Relaxed structures: Ti8PdNi3

One point defect at a time was put into Ti8PdNi3: Pd-on-Ti antisite (site 2 of 4); Ni vacancy (site 2 of 2). The perfect cell has 48 atoms. Its lattice was held, and the atoms relaxed.

Ti8PdNi3 (P4/mmm), relaxed in PBEsol:
{"group": "P4/mmm", "cell": {"a": 2.996, "c": 19.359}, "sites": [["Ni", "1a", 0, 0, 0], ["Ni", "2h", 0.5, 0.5, 0.2453], ["Pd", "1b", 0, 0, 0.5], ["Ti", "2g", 0, 0, 0.1679], ["Ti", "2g", 0, 0, 0.3219], ["Ti", "2h", 0.5, 0.5, 0.077], ["Ti", "2h", 0.5, 0.5, 0.4127]]}

Ti8PdNi3 (P4/mmm), relaxed in r2SCAN:
{"group": "P4/mmm", "cell": {"a": 3.01, "c": 19.628}, "sites": [["Ni", "1a", 0, 0, 0], ["Ni", "2h", 0.5, 0.5, 0.245], ["Pd", "1b", 0, 0, 0.5], ["Ti", "2g", 0, 0, 0.1678], ["Ti", "2g", 0, 0, 0.3214], ["Ti", "2h", 0.5, 0.5, 0.0769], ["Ti", "2h", 0.5, 0.5, 0.4125]]}

A neutral Pd-on-Ti antisite (site 2 of 4) in Ti8PdNi3 (P4/mmm), 48-atom cell, spin-polarized, relaxed in PBEsol:
{"group": "I4mm", "cell": {"a": 5.992, "c": 38.719}, "sites": [["Ni", "2a", 0, 0, 0.5013], ["Ni", "2a", 0, 0, 0.9987], ["Ni", "4b", 0, 0.5, 0.0005], ["Ni", "8c", 0.2301, 0.2301, 0.6218], ["Ni", "8c", 0.2494, 0.2494, 0.3776], ["Pd", "2a", 0, 0, 0.1596], ["Pd", "2a", 0, 0, 0.2533], ["Pd", "2a", 0, 0, 0.7474], ["Pd", "4b", 0, 0.5, 0.2484], ["Ti", "2a", 0, 0, 0.0897], ["Ti", "2a", 0, 0, 0.3385], ["Ti", "2a", 0, 0, 0.4162], ["Ti", "2a", 0, 0, 0.5827], ["Ti", "2a", 0, 0, 0.663], ["Ti", "2a", 0, 0, 0.8397], ["Ti", "2a", 0, 0, 0.9166], ["Ti", "4b", 0, 0.5, 0.0841], ["Ti", "4b", 0, 0.5, 0.1588], ["Ti", "4b", 0, 0.5, 0.3392], ["Ti", "4b", 0, 0.5, 0.4164], ["Ti", "8c", 0.2449, 0.2449, 0.0393], ["Ti", "8c", 0.2458, 0.2458, 0.2055], ["Ti", "8c", 0.2475, 0.2475, 0.7934], ["Ti", "8c", 0.249, 0.249, 0.462]]}

A neutral Pd-on-Ti antisite (site 2 of 4) in Ti8PdNi3 (P4/mmm), 48-atom cell, spin-polarized, relaxed in r2SCAN (doubtful):
{"group": "I4mm", "cell": {"a": 6.02, "c": 39.255}, "sites": [["Ni", "2a", 0, 0, 0.5012], ["Ni", "2a", 0, 0, 0.9989], ["Ni", "4b", 0, 0.5, 0.0006], ["Ni", "8c", 0.2316, 0.2316, 0.6214], ["Ni", "8c", 0.2489, 0.2489, 0.3779], ["Pd", "2a", 0, 0, 0.1595], ["Pd", "2a", 0, 0, 0.2535], ["Pd", "2a", 0, 0, 0.7463], ["Pd", "4b", 0, 0.5, 0.2494], ["Ti", "2a", 0, 0, 0.089], ["Ti", "2a", 0, 0, 0.3388], ["Ti", "2a", 0, 0, 0.4163], ["Ti", "2a", 0, 0, 0.5828], ["Ti", "2a", 0, 0, 0.6622], ["Ti", "2a", 0, 0, 0.8404], ["Ti", "2a", 0, 0, 0.9167], ["Ti", "4b", 0, 0.5, 0.0838], ["Ti", "4b", 0, 0.5, 0.1585], ["Ti", "4b", 0, 0.5, 0.3395], ["Ti", "4b", 0, 0.5, 0.4165], ["Ti", "8c", 0.2455, 0.2455, 0.0391], ["Ti", "8c", 0.246, 0.246, 0.2054], ["Ti", "8c", 0.247, 0.247, 0.7937], ["Ti", "8c", 0.2492, 0.2492, 0.462]]}

A neutral Ni vacancy (site 2 of 2) in Ti8PdNi3 (P4/mmm), 48-atom cell, relaxed in PBEsol:
{"group": "I4mm", "cell": {"a": 5.992, "c": 38.719}, "sites": [["Ni", "2a", 0, 0, 0.1274], ["Ni", "2a", 0, 0, 0.6274], ["Ni", "2a", 0, 0, 0.8725], ["Ni", "4b", 0, 0.5, 0.1274], ["Ni", "4b", 0, 0.5, 0.3726], ["Ni", "8c", 0.2426, 0.2426, 0.7506], ["Pd", "8c", 0.2471, 0.2471, 0.9995], ["Ti", "2a", 0, 0, 0.0438], ["Ti", "2a", 0, 0, 0.2119], ["Ti", "2a", 0, 0, 0.2866], ["Ti", "2a", 0, 0, 0.458], ["Ti", "2a", 0, 0, 0.5432], ["Ti", "2a", 0, 0, 0.7114], ["Ti", "2a", 0, 0, 0.7907], ["Ti", "2a", 0, 0, 0.954], ["Ti", "4b", 0, 0.5, 0.0433], ["Ti", "4b", 0, 0.5, 0.212], ["Ti", "4b", 0, 0.5, 0.2894], ["Ti", "4b", 0, 0.5, 0.4553], ["Ti", "8c", 0.243, 0.243, 0.3349], ["Ti", "8c", 0.2433, 0.2433, 0.4099], ["Ti", "8c", 0.2494, 0.2494, 0.1662], ["Ti", "8c", 0.2495, 0.2495, 0.589]]}

A neutral Ni vacancy (site 2 of 2) in Ti8PdNi3 (P4/mmm), 48-atom cell, relaxed in r2SCAN:
{"group": "I4mm", "cell": {"a": 6.02, "c": 39.255}, "sites": [["Ni", "2a", 0, 0, 0.1275], ["Ni", "2a", 0, 0, 0.6276], ["Ni", "2a", 0, 0, 0.8724], ["Ni", "4b", 0, 0.5, 0.1275], ["Ni", "4b", 0, 0.5, 0.3724], ["Ni", "8c", 0.2443, 0.2443, 0.7506], ["Pd", "8c", 0.2476, 0.2476, 0.9995], ["Ti", "2a", 0, 0, 0.0439], ["Ti", "2a", 0, 0, 0.2119], ["Ti", "2a", 0, 0, 0.2868], ["Ti", "2a", 0, 0, 0.4577], ["Ti", "2a", 0, 0, 0.5432], ["Ti", "2a", 0, 0, 0.7116], ["Ti", "2a", 0, 0, 0.7904], ["Ti", "2a", 0, 0, 0.954], ["Ti", "4b", 0, 0.5, 0.0434], ["Ti", "4b", 0, 0.5, 0.212], ["Ti", "4b", 0, 0.5, 0.2894], ["Ti", "4b", 0, 0.5, 0.4552], ["Ti", "8c", 0.2437, 0.2437, 0.3348], ["Ti", "8c", 0.2437, 0.2437, 0.4097], ["Ti", "8c", 0.2496, 0.2496, 0.5892], ["Ti", "8c", 0.2497, 0.2497, 0.1663]]}
